Relaxed structures from a DFT study of an N dangling bond (backed by three Ga) near the interface of Si3N4 on the polar faces of GaN

They can include metastable forms and reference structures, such as a clean host or a free molecule. Learned potentials proposed many of the starting structures, and made any amorphous part.

A reaction's end (Ga75H22N146Si50, net moment 1 μB), relaxed in r2SCAN:
293
Lattice="11.4786 0 0 -0.4415 11.4701 0 -0.2932 -0.2245 23.9293" pbc="T T T"
H 7.296 10.297 0.021
N 10.158 1.222 0.45
N 0.031 6.627 0.546
N 9.182 4.402 0.689
N 6.992 1.965 0.799
N 3.838 2.714 0.841
N 0.761 3.563 0.838
N 6.132 4.979 0.768
N 2.17 8.857 0.843
N 10.558 9.635 0.847
N 4.302 11.088 0.78
N 1.691 0.429 0.852
N 3.057 5.775 0.866
N 8.31 7.352 0.935
N 5.268 8.077 0.896
N 7.431 10.401 1.015
Ga 8.739 2.492 1.252
Ga 9.246 10.969 1.342
Ga 6.534 0.269 1.44
Ga 0.404 1.674 1.361
Ga 5.691 3.169 1.412
Ga 10.95 4.872 1.422
Ga 4.752 6.26 1.417
Ga 1.784 7.029 1.368
Ga 10.143 7.841 1.36
Ga 0.852 10.184 1.42
Ga 3.375 0.902 1.462
Ga 2.581 4.085 1.467
Ga 7.847 5.556 1.467
Ga 3.92 9.336 1.496
Ga 7.003 8.613 1.562
N 0.357 1.74 3.341
N 8.797 2.503 3.272
N 10.968 4.831 3.342
N 10.107 7.843 3.324
N 9.22 10.939 3.318
N 6.535 0.193 3.397
N 3.477 0.948 3.411
N 5.654 3.259 3.371
N 2.57 4.001 3.409
N 7.875 5.547 3.386
N 4.816 6.315 3.387
N 1.693 7.089 3.355
N 3.913 9.363 3.415
N 0.824 10.125 3.388
N 7.005 8.611 3.465
Ga 1.685 0.454 3.999
Ga 10.093 1.238 4
Ga 7.013 1.993 3.959
Ga 3.902 2.735 4.031
Ga 0.803 3.508 4
Ga 9.211 4.265 3.985
Ga 6.102 5.028 4.023
Ga 3.024 5.805 3.986
Ga -0.051 6.599 4.022
Ga 8.353 7.333 4.022
Ga 2.127 8.859 4.031
Ga 10.534 9.645 3.984
Ga 7.456 10.427 4.013
Ga 5.231 8.082 4.06
Ga 4.347 11.157 4.058
N 7.007 1.986 5.931
N 9.215 4.274 5.937
N 10.529 9.646 5.944
N 1.688 0.459 5.97
N 10.094 1.224 5.963
N 3.902 2.743 5.981
N 0.809 3.509 5.957
N 6.115 5.031 5.964
N 3.022 5.804 5.95
N -0.065 6.581 5.968
N 8.343 7.343 5.963
N 5.227 8.094 5.994
N 2.132 8.873 5.978
N 7.453 10.413 5.964
N 4.343 11.159 6.002
Ga 6.56 0.208 6.602
Ga 3.447 0.965 6.626
Ga 0.38 1.732 6.63
Ga 8.762 2.492 6.589
Ga 5.674 3.242 6.594
Ga 2.576 4.023 6.603
Ga 10.98 4.787 6.594
Ga 7.884 5.552 6.566
Ga 4.784 6.298 6.602
Ga 1.713 7.083 6.599
Ga 10.104 7.877 6.605
Ga 7.004 8.624 6.58
Ga 3.896 9.37 6.616
Ga 0.81 10.151 6.625
Ga 9.216 10.91 6.613
N 8.758 2.496 8.542
N 5.666 3.236 8.545
N 10.992 4.789 8.546
N 7.879 5.565 8.503
N 4.787 6.288 8.549
N 1.717 7.087 8.54
N 6.996 8.627 8.523
N 6.547 0.194 8.563
N 3.445 0.967 8.581
N 0.389 1.728 8.603
N 2.576 4.018 8.561
N 10.109 7.904 8.555
N 3.892 9.356 8.555
N 0.817 10.149 8.597
N 9.214 10.909 8.574
Ga 9.204 4.3 9.13
Ga -0.055 6.6 9.141
Ga 8.334 7.354 9.123
Ga 5.234 8.082 9.142
Ga 10.085 1.227 9.198
Ga 6.992 1.978 9.191
Ga 3.897 2.751 9.219
Ga 0.833 3.514 9.245
Ga 6.128 5.017 9.158
Ga 3.013 5.799 9.201
Ga 2.133 8.859 9.225
Ga 7.443 10.397 9.19
Ga 4.318 11.141 9.178
Ga 1.707 0.443 9.288
Ga 10.546 9.68 9.287
N 8.344 7.376 11.037
N 10.062 1.242 11.138
N 9.197 4.34 11.054
N 6.14 4.984 11.109
N 3.004 5.801 11.146
N -0.061 6.634 11.06
N 5.244 8.046 11.078
N 4.275 11.093 11.114
N 6.991 1.96 11.158
N 3.894 2.757 11.174
N 0.826 3.527 11.243
N 2.144 8.832 11.181
N 7.429 10.393 11.158
N 1.718 0.429 11.271
N 10.553 9.742 11.32
Ga 6.475 0.154 11.715
Ga 8.772 2.564 11.699
Ga 10.959 4.867 11.655
Ga 7.869 5.622 11.716
Ga 4.796 6.25 11.704
Ga 10.091 7.897 11.733
Ga 6.997 8.586 11.703
Ga 5.667 3.218 11.776
Ga 1.674 7.05 11.817
Ga 3.931 9.282 11.751
Ga 3.49 0.965 11.865
Ga 0.349 1.711 11.857
Ga 2.601 4.052 11.925
Ga 9.126 10.999 11.87
Ga 0.928 10.103 12.011
H 3.776 1.123 13.448
H 0.204 1.52 13.394
N 6.099 -0.014 13.545
N 8.942 2.948 13.55
N 10.79 5.197 13.587
N 8.078 5.773 13.632
N 5.009 6.098 13.6
N 9.994 7.817 13.63
N 6.98 8.279 13.592
N 1.399 7.122 13.74
N 4.057 8.676 13.742
N 2.946 4.272 13.8
N 9.022 -0.011 13.932
N 5.575 3.131 13.864
H -0.018 4.532 14.005
N 1.567 9.811 13.958
H 6.547 3.379 14.088
Si 9.146 4.569 14.082
Si 8.397 7.415 14.147
H 4.261 9.614 14.124
Si 5.493 7.605 14.192
Si -0.221 6.833 14.265
Si 4.553 4.644 14.354
H 0.442 2.656 14.452
Si 2.381 8.331 14.48
H 9.321 10.962 14.481
Si 5.588 1.32 14.568
Si 6.956 11.168 14.616
Si 8.829 1.71 14.709
N 0.546 3.394 15.154
Si 0.891 10.592 15.25
N 7.248 1.367 15.274
Si 2.17 3.9 15.267
N 1.516 0.8 15.503
N 9.198 4.323 15.749
N 10.666 10.637 15.673
N 3.362 2.732 15.847
N 4.649 0.45 15.9
N 10.09 1.831 15.907
N 5.69 7.64 15.903
N 8.463 7.85 15.854
N 6.587 10.166 15.925
N -0.392 6.782 16.015
N 4.705 4.826 16.085
Si 10.608 3.454 16.174
N 2.802 8.033 16.168
Si -0.11 0.798 16.277
Si 3.014 1.17 16.278
H 9.039 5.114 16.359
N 1.948 5.25 16.398
Si 7.034 8.58 16.438
Si 9.799 7.576 16.895
Si 4.373 7.918 16.899
N 1.285 10.02 16.893
Si 5.266 10.857 16.913
Si 4.533 3.335 16.979
H 6.417 2.053 17.06
Si 3.444 5.387 17.2
Si 0.496 5.747 17.154
Si -0.368 10.191 17.295
N 4.247 9.569 17.525
N 11.068 4.205 17.614
Si 2.509 9.159 17.596
N 5.692 2.355 17.717
H 6.803 6.036 17.835
N 2.586 1.347 17.926
N 10.294 8.907 17.931
N -0.151 0.31 17.997
N 9.39 6.431 18.092
N 4.064 6.689 18.1
N 6.846 0.114 18.167
N 3.493 3.996 18.197
N 7.081 8.758 18.151
H 2.035 0.608 18.337
H 8.748 2.129 18.629
N 0.598 6.744 18.591
Si 7.919 5.98 18.791
Si 2.665 2.726 18.935
Si 7.366 10.355 18.872
Si 5.907 1.268 19.146
N 9.639 2.197 19.116
Si 10.058 3.878 19.053
N 8.35 4.418 19.338
N 2.122 8.838 19.328
Si 10.361 0.676 19.419
Si 10.561 6.507 19.376
N 8.97 10.664 19.496
Si 10.102 9.29 19.629
Si 6.491 8.122 19.712
Si 4.271 6.267 19.824
N 4.968 -0.071 19.949
Si 1.602 7.265 19.942
N 1.293 3.024 19.964
N 3.809 2.299 20.12
N 10.92 4.972 20.078
N 5.425 4.895 20.168
N 7.485 6.854 20.246
N 2.56 5.854 20.273
N 9.888 7.771 20.323
N 4.887 7.916 20.271
N 6.625 9.752 20.308
N 6.395 2.463 20.37
Si 7.113 4.025 20.439
N 2.143 0.319 20.508
N -0.012 9.891 20.525
Si 1.118 4.647 20.615
Si 1.72 10.064 20.56
Si 3.772 0.741 20.796
Si 4.891 3.363 20.758
Si 4.76 9.728 20.796
N 10.984 0.933 21.126
Si 1.122 1.591 21.053
H -0.395 10.639 21.115
Si 8.682 7.344 21.456
H 0.158 8.232 21.524
N 0.697 7.367 21.562
N 3.126 9.869 21.671
Si 7.216 10.126 21.903
N 8.333 0.296 22.137
N 7.362 4.291 22.176
N 0.764 4.824 22.324
N 8.171 8.748 22.304
H 7.53 0.87 22.421
N 4.514 3.632 22.416
N 9.537 6.024 22.365
H 9.572 9.673 22.41
N 5.511 10.14 22.398
N 4.075 0.935 22.473
Si 9.806 1.225 22.503
N 1.67 2.295 22.538
N 10.117 3.017 22.526
H 5.498 6.114 22.566
Si -0.165 6.237 22.654
Si 8.967 4.38 22.842
Si 5.785 4.716 22.948
Si 3.422 2.401 23.049
Si 0.373 3.344 23.045
Si 4.035 10.822 22.959
H 1.922 8.641 23.749
H 10.235 9.479 23.735
H 5.011 7.907 23.806
H 7.963 7.255 23.853

A reaction's end (Ga75H22N146Si50, net moment 1 μB), relaxed in r2SCAN:
293
Lattice="11.4786 0 0 -0.4415 11.4701 0 -0.2932 -0.2245 23.9293" pbc="T T T"
H 7.252 10.305 0.025
N 10.163 1.231 0.445
N 0.035 6.629 0.538
N 9.185 4.403 0.683
N 6.995 1.966 0.798
N 3.84 2.717 0.838
N 0.764 3.565 0.835
N 6.132 4.981 0.762
N 2.169 8.863 0.847
N 4.302 11.092 0.782
N 1.694 0.433 0.854
N 3.057 5.78 0.865
N 8.305 7.354 0.924
N 5.27 8.08 0.895
N 10.55 9.642 1.02
N 7.416 10.407 1.015
Ga 8.739 2.501 1.251
Ga 10.133 7.819 1.344
Ga 9.223 10.988 1.32
Ga 6.527 0.275 1.448
Ga 0.408 1.677 1.363
Ga 5.694 3.174 1.408
Ga 10.953 4.872 1.418
Ga 4.754 6.264 1.413
Ga 1.785 7.034 1.367
Ga 0.871 10.195 1.443
Ga 3.379 0.908 1.462
Ga 2.584 4.089 1.464
Ga 7.846 5.561 1.456
Ga 3.924 9.339 1.496
Ga 7.005 8.615 1.561
N 0.358 1.743 3.342
N 8.799 2.507 3.27
N 10.97 4.833 3.338
N 10.106 7.838 3.322
N 9.214 10.947 3.314
N 6.533 0.199 3.402
N 3.479 0.953 3.411
N 5.657 3.263 3.368
N 2.572 4.004 3.407
N 7.876 5.55 3.377
N 4.817 6.318 3.383
N 1.695 7.093 3.354
N 3.915 9.365 3.415
N 0.833 10.133 3.408
N 7.006 8.614 3.465
Ga 1.689 0.464 4.007
Ga 10.094 1.243 3.999
Ga 7.015 1.998 3.959
Ga 3.905 2.739 4.03
Ga 0.805 3.512 3.999
Ga 9.213 4.27 3.981
Ga 6.104 5.031 4.019
Ga 3.027 5.808 3.983
Ga -0.047 6.6 4.021
Ga 8.351 7.334 4.02
Ga 2.134 8.858 4.037
Ga 10.531 9.648 3.973
Ga 7.454 10.43 4.012
Ga 5.233 8.084 4.059
Ga 4.346 11.16 4.06
N 7.009 1.989 5.931
N 9.217 4.276 5.933
N 3.024 5.806 5.948
N 10.53 9.648 5.938
N 1.691 0.463 5.974
N 10.096 1.227 5.961
N 3.905 2.745 5.98
N 0.811 3.512 5.955
N 6.117 5.034 5.961
N -0.063 6.583 5.966
N 8.344 7.345 5.96
N 5.229 8.096 5.993
N 2.135 8.874 5.981
N 7.454 10.415 5.963
N 4.344 11.161 6.003
Ga 6.561 0.211 6.602
Ga 3.45 0.969 6.628
Ga 0.381 1.736 6.631
Ga 8.764 2.494 6.587
Ga 5.676 3.245 6.593
Ga 2.579 4.025 6.602
Ga 10.981 4.789 6.593
Ga 7.886 5.553 6.564
Ga 4.786 6.3 6.6
Ga 1.715 7.084 6.598
Ga 10.105 7.879 6.601
Ga 7.006 8.625 6.579
Ga 3.899 9.372 6.617
Ga 0.81 10.152 6.622
Ga 9.218 10.912 6.611
N 8.76 2.497 8.539
N 5.668 3.238 8.544
N 10.994 4.79 8.544
N 7.881 5.566 8.501
N 4.79 6.289 8.546
N 1.719 7.088 8.539
N 6.998 8.627 8.521
N 6.549 0.195 8.562
N 3.448 0.968 8.581
N 0.39 1.729 8.602
N 2.579 4.019 8.56
N 10.111 7.905 8.551
N 3.895 9.358 8.555
N 0.818 10.15 8.594
N 9.216 10.91 8.571
Ga 9.206 4.301 9.128
Ga -0.053 6.601 9.139
Ga 8.336 7.355 9.121
Ga 5.236 8.082 9.141
Ga 10.087 1.228 9.197
Ga 6.994 1.98 9.189
Ga 3.899 2.752 9.219
Ga 0.835 3.515 9.244
Ga 6.13 5.018 9.157
Ga 3.015 5.8 9.2
Ga 2.135 8.86 9.223
Ga 7.446 10.398 9.188
Ga 4.32 11.142 9.178
Ga 1.709 0.443 9.286
Ga 10.547 9.681 9.285
N 8.346 7.376 11.035
N 10.065 1.242 11.136
N 9.199 4.34 11.051
N 6.143 4.984 11.107
N 3.006 5.801 11.145
N -0.059 6.634 11.058
N 5.247 8.046 11.076
N 4.278 11.093 11.113
N 6.994 1.96 11.156
N 3.897 2.757 11.173
N 0.829 3.527 11.241
N 2.147 8.832 11.18
N 7.431 10.393 11.155
N 1.72 0.428 11.27
N 10.556 9.743 11.318
Ga 6.478 0.154 11.714
Ga 8.774 2.563 11.696
Ga 10.961 4.867 11.652
Ga 7.872 5.622 11.713
Ga 4.798 6.25 11.704
Ga 10.093 7.897 11.731
Ga 6.999 8.586 11.701
Ga 5.67 3.218 11.776
Ga 1.676 7.05 11.815
Ga 3.933 9.282 11.75
Ga 3.493 0.965 11.864
Ga 0.351 1.711 11.854
Ga 2.604 4.052 11.925
Ga 9.128 10.999 11.869
Ga 0.93 10.103 12.01
H 3.776 1.121 13.446
H 0.207 1.519 13.391
N 6.102 -0.015 13.544
N 8.944 2.947 13.548
N 10.793 5.195 13.584
N 8.081 5.771 13.629
N 5.013 6.097 13.599
N 9.996 7.815 13.628
N 6.983 8.277 13.589
N 1.402 7.12 13.737
N 4.06 8.675 13.741
N 2.95 4.27 13.798
N 9.025 -0.013 13.929
N 5.579 3.13 13.863
H -0.015 4.531 14.002
N 1.57 9.808 13.956
H 6.551 3.377 14.087
Si 9.149 4.568 14.079
Si 8.399 7.413 14.144
H 4.264 9.612 14.123
Si 5.496 7.604 14.191
Si -0.218 6.831 14.261
H 0.446 2.655 14.448
Si 4.557 4.643 14.353
Si 2.385 8.328 14.478
H 9.324 10.96 14.478
Si 5.593 1.319 14.568
Si 6.96 11.165 14.614
Si 8.832 1.708 14.706
N 0.55 3.393 15.15
Si 0.895 10.59 15.248
N 7.253 1.365 15.273
Si 2.174 3.899 15.266
N 1.521 0.797 15.5
N 9.201 4.321 15.746
N 10.67 10.637 15.667
N 3.366 2.729 15.845
N 4.653 0.448 15.899
N 10.095 1.829 15.902
N 5.693 7.639 15.902
N 8.464 7.845 15.851
N 6.59 10.164 15.923
N -0.389 6.778 16.01
N 4.709 4.823 16.084
Si 10.612 3.452 16.171
N 2.805 8.03 16.166
Si -0.104 0.797 16.271
Si 3.019 1.167 16.276
H 9.041 5.11 16.357
N 1.952 5.247 16.397
Si 7.037 8.577 16.439
Si 9.801 7.57 16.889
Si 4.377 7.916 16.898
N 1.286 10.017 16.892
Si 5.27 10.855 16.912
Si 4.538 3.332 16.977
H 6.42 2.049 17.059
Si 3.448 5.384 17.2
Si 0.499 5.745 17.151
Si -0.367 10.188 17.289
N 4.248 9.568 17.523
N 11.073 4.201 17.61
Si 2.512 9.156 17.593
N 5.695 2.351 17.715
H 6.815 6.026 17.818
N 2.591 1.342 17.924
N 10.29 8.905 17.92
N -0.149 0.308 17.992
N 9.398 6.426 18.088
N 4.067 6.687 18.099
N 6.849 0.111 18.167
N 3.496 3.991 18.195
N 7.083 8.756 18.151
H 2.041 0.602 18.335
N 0.601 6.744 18.585
H 8.736 2.135 18.655
Si 7.925 5.975 18.783
Si 2.671 2.721 18.933
Si 7.364 10.351 18.877
Si 10.061 3.879 19.048
Si 5.912 1.265 19.148
N 9.641 2.198 19.114
N 8.354 4.413 19.33
N 2.128 8.833 19.326
Si 10.357 0.677 19.406
Si 10.564 6.509 19.376
N 8.973 10.664 19.492
Si 10.095 9.284 19.615
Si 6.502 8.113 19.719
Si 4.278 6.265 19.823
Si 1.609 7.257 19.933
N 4.975 -0.075 19.95
N 1.296 3.019 19.961
N 3.811 2.292 20.12
N 10.927 4.97 20.073
N 5.428 4.89 20.165
N 7.496 6.841 20.234
N 2.565 5.848 20.267
N 9.889 7.773 20.322
N 4.894 7.911 20.274
N 6.636 9.745 20.315
N 6.4 2.463 20.366
Si 7.115 4.028 20.434
N 2.144 0.312 20.508
N -0.019 9.903 20.507
Si 1.123 4.645 20.61
Si 1.73 10.054 20.56
Si 3.777 0.733 20.797
Si 4.896 3.358 20.754
Si 4.777 9.725 20.802
H -0.37 10.744 20.989
N 10.99 0.922 21.125
Si 1.13 1.591 21.051
N 0.703 7.361 21.546
Si 8.678 7.354 21.471
H 0.149 8.213 21.505
N 3.132 9.867 21.672
Si 7.246 10.067 21.923
N 8.368 0.257 22.153
N 7.364 4.293 22.172
N 0.773 4.823 22.32
N 8.135 8.692 22.332
N 4.517 3.63 22.413
N 9.547 6.015 22.358
N 5.519 10.139 22.405
H 7.569 0.799 22.506
N 4.076 0.933 22.474
Si 9.806 1.239 22.499
N 1.673 2.292 22.536
N 10.121 3.019 22.518
H 5.495 6.115 22.56
Si -0.163 6.233 22.644
H -0.573 9.721 22.592
Si 8.971 4.385 22.834
Si 5.787 4.718 22.941
Si 3.428 2.4 23.047
Si 0.379 3.345 23.042
Si 4.044 10.82 22.96
H 10.578 9.583 23.276
H 7.953 7.303 23.843
H 5.018 7.914 23.804
H 1.915 8.657 23.753

A reaction's end (Ga75H22N146Si50, net moment 1 μB), relaxed in r2SCAN:
293
Lattice="11.4786 0 0 -0.4415 11.4701 0 -0.2932 -0.2245 23.9293" pbc="T T T"
N 10.176 1.234 0.417
N 0.048 6.628 0.524
N 9.188 4.407 0.678
N 1.693 0.422 0.823
N 7.001 1.954 0.768
N 3.842 2.71 0.831
N 0.771 3.566 0.828
N 6.142 4.972 0.762
N 3.067 5.771 0.844
N 2.17 8.855 0.834
N 10.553 9.633 0.765
N 4.307 11.086 0.771
N 8.314 7.338 0.92
N 5.266 8.071 0.88
N 7.429 10.389 0.971
Ga 8.742 2.494 1.26
Ga 9.244 10.991 1.311
Ga 0.416 1.676 1.356
Ga 5.7 3.158 1.408
Ga 10.958 4.867 1.425
Ga 4.756 6.253 1.419
Ga 1.799 7.024 1.367
Ga 10.164 7.821 1.352
Ga 0.864 10.186 1.428
Ga 6.537 0.272 1.454
Ga 3.375 0.901 1.459
Ga 2.592 4.087 1.468
Ga 7.85 5.539 1.489
Ga 6.996 8.603 1.55
Ga 3.922 9.333 1.493
N 0.365 1.738 3.329
N 8.8 2.503 3.266
N 10.974 4.829 3.339
N 1.701 7.087 3.346
N 10.113 7.847 3.299
N 9.227 10.934 3.278
N 6.541 0.193 3.394
N 3.48 0.946 3.401
N 5.662 3.254 3.361
N 2.578 4.001 3.404
N 7.881 5.544 3.393
N 4.821 6.312 3.381
N 7.01 8.608 3.446
N 3.918 9.361 3.407
N 0.826 10.123 3.377
Ga 1.69 0.454 4.003
Ga 10.098 1.236 3.988
Ga 7.02 1.993 3.97
Ga 3.908 2.732 4.03
Ga 0.81 3.506 4.003
Ga 9.22 4.261 3.995
Ga 6.105 5.022 4.028
Ga 3.03 5.803 3.991
Ga -0.043 6.598 4.017
Ga 8.359 7.334 4.02
Ga 2.133 8.856 4.03
Ga 10.536 9.646 3.981
Ga 7.465 10.423 4.005
Ga 5.237 8.079 4.057
Ga 4.35 11.155 4.058
N 7.014 1.986 5.934
N 9.224 4.273 5.94
N 10.537 9.647 5.936
N 1.697 0.459 5.966
N 10.102 1.222 5.951
N 3.911 2.742 5.978
N 0.818 3.509 5.955
N 6.121 5.031 5.965
N 3.029 5.804 5.95
N -0.058 6.582 5.96
N 8.351 7.344 5.956
N 5.236 8.095 5.988
N 2.139 8.874 5.973
N 7.462 10.412 5.954
N 4.351 11.159 5.998
Ga 6.568 0.207 6.601
Ga 3.455 0.966 6.627
Ga 0.386 1.731 6.629
Ga 8.772 2.49 6.589
Ga 5.681 3.242 6.598
Ga 2.584 4.022 6.604
Ga 10.989 4.788 6.595
Ga 7.892 5.552 6.566
Ga 4.791 6.3 6.603
Ga 1.719 7.085 6.597
Ga 10.111 7.877 6.602
Ga 7.012 8.624 6.578
Ga 3.904 9.37 6.614
Ga 0.817 10.152 6.625
Ga 9.224 10.912 6.61
N 8.767 2.498 8.542
N 5.674 3.239 8.549
N 11.001 4.793 8.547
N 7.887 5.569 8.503
N 4.795 6.292 8.549
N 1.724 7.091 8.538
N 7.004 8.629 8.521
N 6.555 0.196 8.562
N 3.454 0.971 8.582
N 0.397 1.73 8.604
N 2.585 4.021 8.563
N 10.117 7.907 8.551
N 3.9 9.359 8.553
N 0.827 10.154 8.598
N 9.223 10.912 8.57
Ga 9.213 4.303 9.127
Ga -0.047 6.604 9.139
Ga 8.343 7.357 9.121
Ga 5.243 8.085 9.141
Ga 10.094 1.229 9.198
Ga 7.001 1.98 9.189
Ga 3.906 2.754 9.219
Ga 0.84 3.516 9.244
Ga 6.136 5.021 9.156
Ga 3.02 5.803 9.198
Ga 2.142 8.861 9.223
Ga 7.453 10.399 9.185
Ga 4.327 11.144 9.174
Ga 1.716 0.448 9.291
Ga 10.554 9.682 9.282
N 8.353 7.382 11.038
N 10.073 1.246 11.14
N 9.205 4.344 11.054
N 6.15 4.991 11.107
N 3.013 5.805 11.145
N -0.052 6.639 11.061
N 5.254 8.052 11.079
N 4.284 11.097 11.114
N 7.001 1.962 11.16
N 3.906 2.763 11.179
N 0.835 3.532 11.244
N 2.154 8.836 11.182
N 7.441 10.396 11.154
N 1.735 0.438 11.289
N 10.566 9.748 11.319
Ga 10.967 4.872 11.649
Ga 6.489 0.153 11.708
Ga 8.781 2.567 11.696
Ga 7.878 5.628 11.71
Ga 4.804 6.256 11.699
Ga 10.1 7.905 11.727
Ga 7.007 8.592 11.701
Ga 3.94 9.286 11.747
Ga 5.682 3.227 11.773
Ga 1.683 7.054 11.813
Ga 3.513 0.973 11.855
Ga 0.357 1.719 11.859
Ga 2.608 4.058 11.919
Ga 9.137 11.002 11.864
Ga 0.936 10.108 12.006
H 0.199 1.542 13.398
N 6.1 -0.037 13.536
H 3.892 1.161 13.467
N 8.944 2.955 13.551
N 10.795 5.204 13.586
N 8.084 5.781 13.631
N 5.014 6.103 13.598
N 10.001 7.825 13.629
N 6.987 8.285 13.595
N 1.407 7.126 13.741
N 4.063 8.677 13.746
N 2.953 4.273 13.797
N 9.017 0.001 13.94
N 5.582 3.144 13.855
H -0.011 4.54 13.998
N 1.58 9.815 13.96
H 6.551 3.38 14.095
Si 9.15 4.575 14.076
Si 8.405 7.422 14.14
H 4.27 9.617 14.119
Si 5.498 7.608 14.187
Si 4.562 4.646 14.344
Si -0.215 6.839 14.256
H 0.441 2.665 14.443
Si 5.544 1.308 14.523
Si 2.389 8.335 14.477
H 9.316 10.971 14.48
Si 6.951 11.178 14.613
Si 8.814 1.716 14.707
N 0.551 3.394 15.155
Si 0.898 10.597 15.243
N 7.225 1.373 15.258
Si 2.176 3.899 15.259
N 1.517 0.806 15.494
N 9.201 4.333 15.747
N 10.672 10.641 15.668
N 3.367 2.731 15.844
N 4.639 0.437 15.896
N 10.082 1.837 15.909
N 5.695 7.642 15.903
N 8.471 7.862 15.852
N 6.587 10.173 15.926
N -0.384 6.791 16.012
N 4.716 4.827 16.079
Si 10.608 3.459 16.166
N 2.803 8.039 16.172
Si -0.109 0.807 16.26
Si 3.016 1.168 16.272
H 9.054 5.131 16.349
N 1.958 5.25 16.392
Si 7.037 8.587 16.425
Si 9.808 7.588 16.886
Si 4.376 7.923 16.895
N 1.293 10.035 16.894
Si 5.263 10.859 16.904
H 6.409 2.035 17.032
Si 4.543 3.334 16.966
Si 0.507 5.752 17.139
Si 3.456 5.387 17.19
Si -0.36 10.203 17.286
N 4.253 9.569 17.535
N 11.071 4.214 17.607
Si 2.514 9.168 17.592
N 5.698 2.347 17.703
H 6.798 6.057 17.84
N 2.587 1.347 17.92
N 10.308 8.92 17.934
N -0.15 0.318 17.99
N 9.395 6.446 18.087
N 4.071 6.691 18.096
N 7.091 8.763 18.145
N 6.855 0.113 18.167
N 3.506 3.998 18.19
H 2.035 0.611 18.332
H 8.76 2.141 18.593
N 0.613 6.749 18.577
Si 7.925 5.989 18.78
Si 2.674 2.729 18.92
Si 7.382 10.36 18.86
Si 10.064 3.889 19.04
Si 5.915 1.272 19.134
N 9.635 2.21 19.109
N 8.355 4.433 19.332
N 2.109 8.852 19.332
Si 10.365 0.695 19.401
Si 10.579 6.511 19.355
N 8.981 10.676 19.507
Si 10.12 9.307 19.628
Si 6.49 8.131 19.693
Si 4.276 6.264 19.812
N 4.974 -0.076 19.941
N 1.3 3.029 19.95
Si 1.614 7.267 19.93
N 3.816 2.298 20.107
N 10.927 4.981 20.07
N 5.434 4.9 20.159
N 7.488 6.871 20.245
N 2.569 5.856 20.263
N 9.905 7.777 20.307
N 4.893 7.926 20.264
N 6.66 9.747 20.309
N 6.399 2.467 20.357
Si 7.118 4.025 20.429
N 2.142 0.316 20.5
Si 1.128 4.651 20.602
N -0.033 9.888 20.607
Si 1.714 10.063 20.579
Si 4.896 3.366 20.747
Si 3.775 0.742 20.782
Si 4.748 9.729 20.786
Si 1.133 1.602 21.041
N 10.989 0.944 21.113
H -0.386 10.722 21.097
Si 8.712 7.299 21.408
N 0.711 7.367 21.545
H 0.179 8.237 21.511
N 3.129 9.867 21.676
Si 7.19 10.209 21.876
N 8.35 0.323 22.15
N 7.37 4.299 22.164
N 0.778 4.831 22.308
N 8.181 8.774 22.269
N 4.521 3.633 22.404
N 9.542 6.041 22.357
N 5.513 10.166 22.381
N 4.074 0.939 22.459
Si 9.829 1.272 22.497
N 1.679 2.304 22.523
N 10.13 3.046 22.505
H 7.587 0.855 22.597
H 5.506 6.11 22.559
Si -0.139 6.244 22.647
Si 8.968 4.383 22.842
Si 5.791 4.712 22.947
Si 3.429 2.406 23.043
Si 0.391 3.356 23.041
Si 4.027 10.833 22.959
H 8.656 8.864 23.158
H 1.928 8.641 23.741
H 10.403 9.468 23.684
H 7.932 7.093 23.838
H 4.995 7.888 23.789
H 6.876 10.098 23.925
